Relaxed structures: C2/c BiO2(11-1) on P42/mnm SnO2(110)

1 cell of BiO2(11-1) on 2 of SnO2(110), with [1-10] along [001]; the film is strained by +1.4% and −4.9% in the plane and +1.7% along its normal. The learned potential PET-MAD placed the film on the substrate, for up to three pairs of terminations. DFT then relaxed up to 6 Å on each side of the interface, with the rest of the substrate held and the rest of the film rigid, and the same atoms of each slab alone.

The strained slab of C2/c BiO2(11-1) alone (20 Bi and 40 O atoms), relaxed in r2SCAN+rVV10:
60
Lattice="-6.4097 0 0 -3.2048 -6.7203 0 0 0 33.6" pbc="T T F"
O -6.549 -6.181 7.151
Bi -4.46 -6.619 7.317
O -1.357 -1.965 7.622
O -9.206 -6.293 8.903
O -4.006 -1.693 9.039
Bi -7.195 -6.268 9.094
Bi -2.253 -2.762 9.278
O -5.14 -6.343 9.359
O -7.152 -4.158 9.473
O -3.665 -3.978 10.206
Bi -3.723 -5.991 11.011
Bi -5.386 -2.737 11.029
O -1.567 -1.875 10.983
O -7.615 -6.662 11.17
O -5.474 -4.742 11.855
O -2.143 -4.485 12.659
O -4.096 -2.392 12.784
Bi -6.909 -5.756 12.962
Bi -2.092 -2.398 13.018
O -6.501 -2.387 13.114
O -2.069 -0.303 13.311
O -5.103 -0.102 14.094
O -6.286 -4.809 14.766
Bi -3.619 -5.598 14.916
Bi -5.202 -2.148 14.858
O -2.543 -2.933 15.011
O -0.516 -0.923 15.678
O -3.555 -0.719 16.469
O -8.731 -5.362 16.661
Bi -6.72 -5.34 16.805
Bi -1.915 -1.98 16.804
O -4.709 -5.326 16.947
O -6.687 -3.243 17.144
O -3.311 -3.041 17.927
O -1.289 -1.028 18.599
Bi -3.41 -5.088 18.691
Bi -5.031 -1.817 18.749
O -7.161 -5.872 18.843
O -5.133 -3.863 19.51
O -1.763 -3.658 20.302
O -3.734 -1.581 20.494
Bi -6.532 -4.919 20.637
Bi -1.723 -1.56 20.638
O -6.122 -1.545 20.78
O -4.894 -6.191 20.994
O -7.964 -5.93 21.775
O -5.852 -3.995 22.447
Bi -3.299 -4.702 22.603
Bi -4.841 -1.232 22.567
O -2.242 -2.115 22.653
O -0.154 -0.003 23.413
O -6.284 -6.542 24.106
O -8.31 -4.325 24.267
Bi -1.555 -1.215 24.353
Bi -6.254 -4.431 24.511
O -6.209 -2.283 24.592
O -4.242 -4.415 24.721
O -2.459 -1.988 26.014
Bi -2.58 -4.07 26.308
O -6.903 -4.545 26.454
